Relaxed surfaces of ZrCuSi (Pnma)

Miller indices refer to the conventional cell with roughly a = 6.5 Å, b = 3.9 Å, c = 7.2 Å. A slab's termination, or an adsorbate's site, needn't be the most stable one. Unless it was free, the lattice is the bulk crystal's, which may come from another functional.

A (101) slab (8 Cu, 8 Si and 8 Zr atoms), relaxed in r2SCAN:
24
Lattice="3.9278 0 0 0 9.7358 0 0 0 22.9177" pbc="T T F"
Si 0.982 7.13 7.553
Zr 0.982 4.333 7.697
Zr 2.946 9.113 7.669
Cu 2.946 2.453 8.022
Si 0.982 1.219 8.335
Cu 2.946 6.413 8.573
Cu 0.982 8.743 9.543
Si 2.946 4.244 9.643
Cu 0.982 3.002 10.176
Zr 2.946 0.992 10.466
Zr 0.982 5.983 10.529
Si 2.946 7.985 10.621
Si 0.982 1.751 12.297
Zr 2.946 3.753 12.389
Zr 0.982 8.744 12.452
Cu 2.946 6.734 12.741
Si 0.982 5.491 13.275
Cu 2.946 0.993 13.374
Cu 0.982 3.323 14.345
Si 2.946 8.517 14.582
Cu 0.982 7.283 14.895
Zr 0.982 0.622 15.249
Zr 2.946 5.403 15.221
Si 2.946 2.606 15.365

A (101) slab with H added as an adsorbate (16 Cu, 1 H, 16 Si and 16 Zr atoms), relaxed in r2SCAN with the first 24 atoms held:
49
Lattice="7.8556 0 0 0 9.7358 0 0 0 22.9177" pbc="T T F"
Si 0.982 7.13 6.303
Si 4.91 7.13 6.303
Zr 0.982 4.333 6.447
Zr 4.91 4.333 6.447
Zr 2.946 9.113 6.419
Zr 6.874 9.113 6.419
Cu 2.946 2.453 6.772
Cu 6.874 2.453 6.772
Si 0.982 1.219 7.085
Si 4.91 1.219 7.085
Cu 2.946 6.413 7.323
Cu 6.874 6.413 7.323
Cu 0.982 8.743 8.293
Cu 4.91 8.743 8.293
Si 2.946 4.244 8.393
Si 6.874 4.244 8.393
Cu 0.982 3.002 8.926
Cu 4.91 3.002 8.926
Zr 2.946 0.992 9.216
Zr 6.874 0.992 9.216
Zr 0.982 5.983 9.279
Zr 4.91 5.983 9.279
Si 2.946 7.985 9.371
Si 6.874 7.985 9.371
Si 0.982 1.745 11.045
Si 4.91 1.746 11.05
Zr 2.957 3.755 11.142
Zr 6.862 3.755 11.142
Zr 0.982 8.724 11.226
Zr 4.91 8.737 11.198
Cu 2.966 6.728 11.477
Cu 6.854 6.728 11.477
Si 0.982 5.513 11.988
Si 4.91 5.498 12.042
Cu 2.948 0.985 12.116
Cu 6.872 0.985 12.116
Cu 0.982 3.335 13.07
Cu 4.91 3.359 13.125
Si 2.974 8.529 13.331
Si 6.845 8.529 13.331
Cu 4.91 7.255 13.65
Cu 0.982 7.369 13.694
Zr 4.91 0.647 13.999
Zr 0.982 0.656 13.982
Zr 2.863 5.393 13.984
Zr 6.957 5.393 13.984
Si 2.948 2.614 14.096
Si 6.871 2.614 14.096
H 0.982 6.158 14.909

A (101) slab with CH3 added as an adsorbate (1 C, 16 Cu, 3 H, 16 Si and 16 Zr atoms), relaxed in r2SCAN with the first 24 atoms held:
52
Lattice="7.8556 0 0 0 9.7358 0 0 0 22.9177" pbc="T T F"
Si 0.982 7.13 6.303
Si 4.91 7.13 6.303
Zr 0.982 4.333 6.447
Zr 4.91 4.333 6.447
Zr 2.946 9.113 6.419
Zr 6.874 9.113 6.419
Cu 2.946 2.453 6.772
Cu 6.874 2.453 6.772
Si 0.982 1.219 7.085
Si 4.91 1.219 7.085
Cu 2.946 6.413 7.323
Cu 6.874 6.413 7.323
Cu 0.982 8.743 8.293
Cu 4.91 8.743 8.293
Si 2.946 4.244 8.393
Si 6.874 4.244 8.393
Cu 0.982 3.002 8.926
Cu 4.91 3.002 8.926
Zr 2.946 0.992 9.216
Zr 6.874 0.992 9.216
Zr 0.982 5.983 9.279
Zr 4.91 5.983 9.279
Si 2.946 7.985 9.371
Si 6.874 7.985 9.371
Si 4.909 1.74 11.043
Si 0.982 1.766 11.036
Zr 2.979 3.753 11.149
Zr 6.841 3.751 11.148
Zr 4.908 8.728 11.212
Zr 0.986 8.771 11.157
Cu 2.951 6.723 11.503
Cu 6.869 6.723 11.509
Si 0.98 5.47 11.987
Cu 2.946 0.987 12.108
Cu 6.872 0.983 12.099
Si 4.913 5.512 12.077
Cu 0.981 3.284 13.027
Cu 4.905 3.405 13.185
Si 2.981 8.517 13.338
Si 6.842 8.526 13.328
Cu 0.983 7.384 13.44
Cu 4.919 7.22 13.702
Zr 0.977 0.625 13.956
Zr 4.909 0.651 13.987
Si 2.94 2.596 14.096
Si 6.871 2.584 14.079
Zr 2.75 5.373 14.059
Zr 7.088 5.357 14.084
C 0.892 5.472 15.777
H 0.367 4.556 16.116
H 0.358 6.349 16.18
H 1.825 5.45 16.366

A (101) slab with CH3 added as an adsorbate (1 C, 16 Cu, 3 H, 16 Si and 16 Zr atoms), relaxed in r2SCAN with the first 24 atoms held:
52
Lattice="7.8556 0 0 0 9.7358 0 0 0 22.9177" pbc="T T F"
Si 0.982 7.13 6.303
Si 4.91 7.13 6.303
Zr 0.982 4.333 6.447
Zr 4.91 4.333 6.447
Zr 2.946 9.113 6.419
Zr 6.874 9.113 6.419
Cu 2.946 2.453 6.772
Cu 6.874 2.453 6.772
Si 0.982 1.219 7.085
Si 4.91 1.219 7.085
Cu 2.946 6.413 7.323
Cu 6.874 6.413 7.323
Cu 0.982 8.743 8.293
Cu 4.91 8.743 8.293
Si 2.946 4.244 8.393
Si 6.874 4.244 8.393
Cu 0.982 3.002 8.926
Cu 4.91 3.002 8.926
Zr 2.946 0.992 9.216
Zr 6.874 0.992 9.216
Zr 0.982 5.983 9.279
Zr 4.91 5.983 9.279
Si 2.946 7.985 9.371
Si 6.874 7.985 9.371
Si 0.982 1.741 11.046
Si 4.91 1.745 11.049
Zr 2.954 3.752 11.14
Zr 6.866 3.752 11.14
Zr 0.982 8.711 11.241
Zr 4.91 8.733 11.202
Cu 2.969 6.725 11.47
Cu 6.851 6.725 11.47
Si 0.982 5.525 12
Si 4.91 5.5 12.027
Cu 2.949 0.983 12.116
Cu 6.87 0.983 12.116
Cu 0.982 3.332 13.063
Cu 4.91 3.358 13.114
Si 2.969 8.53 13.343
Si 6.85 8.53 13.343
Cu 4.91 7.258 13.648
Cu 0.982 7.355 13.773
Zr 0.982 0.669 13.97
Zr 4.91 0.652 14
Zr 2.868 5.405 13.972
Zr 6.951 5.405 13.972
Si 2.948 2.63 14.112
Si 6.872 2.63 14.112
C 0.982 6.127 15.609
H 0.135 5.535 16.031
H 1.829 5.535 16.031
H 0.982 7.044 16.199

A (101) slab with CH3 added as an adsorbate (1 C, 16 Cu, 3 H, 16 Si and 16 Zr atoms), relaxed in r2SCAN with the first 24 atoms held:
52
Lattice="7.8556 0 0 0 9.7358 0 0 0 22.9177" pbc="T T F"
Si 0.982 7.13 6.303
Si 4.91 7.13 6.303
Zr 0.982 4.333 6.447
Zr 4.91 4.333 6.447
Zr 2.946 9.113 6.419
Zr 6.874 9.113 6.419
Cu 2.946 2.453 6.772
Cu 6.874 2.453 6.772
Si 0.982 1.219 7.085
Si 4.91 1.219 7.085
Cu 2.946 6.413 7.323
Cu 6.874 6.413 7.323
Cu 0.982 8.743 8.293
Cu 4.91 8.743 8.293
Si 2.946 4.244 8.393
Si 6.874 4.244 8.393
Cu 0.982 3.002 8.926
Cu 4.91 3.002 8.926
Zr 2.946 0.992 9.216
Zr 6.874 0.992 9.216
Zr 0.982 5.983 9.279
Zr 4.91 5.983 9.279
Si 2.946 7.985 9.371
Si 6.874 7.985 9.371
Si 0.981 1.755 11.046
Si 4.91 1.755 11.046
Zr 2.946 3.745 11.134
Zr 6.873 3.75 11.149
Zr 0.981 8.747 11.191
Zr 4.91 8.746 11.192
Cu 2.946 6.723 11.499
Cu 6.874 6.728 11.49
Si 0.993 5.492 12.033
Si 4.899 5.494 12.032
Cu 2.946 0.973 12.096
Cu 6.873 0.988 12.115
Cu 0.993 3.367 13.126
Cu 4.898 3.37 13.129
Si 2.946 8.528 13.312
Si 6.873 8.521 13.337
Cu 0.984 7.297 13.599
Cu 4.907 7.296 13.603
Zr 0.987 0.64 13.981
Zr 4.904 0.641 13.982
Zr 6.874 5.419 13.962
Si 2.945 2.557 14.054
Si 6.874 2.61 14.086
Zr 2.943 5.424 14.188
C 2.906 5.299 16.425
H 2.017 4.787 16.811
H 3.78 4.776 16.828
H 2.908 6.319 16.829
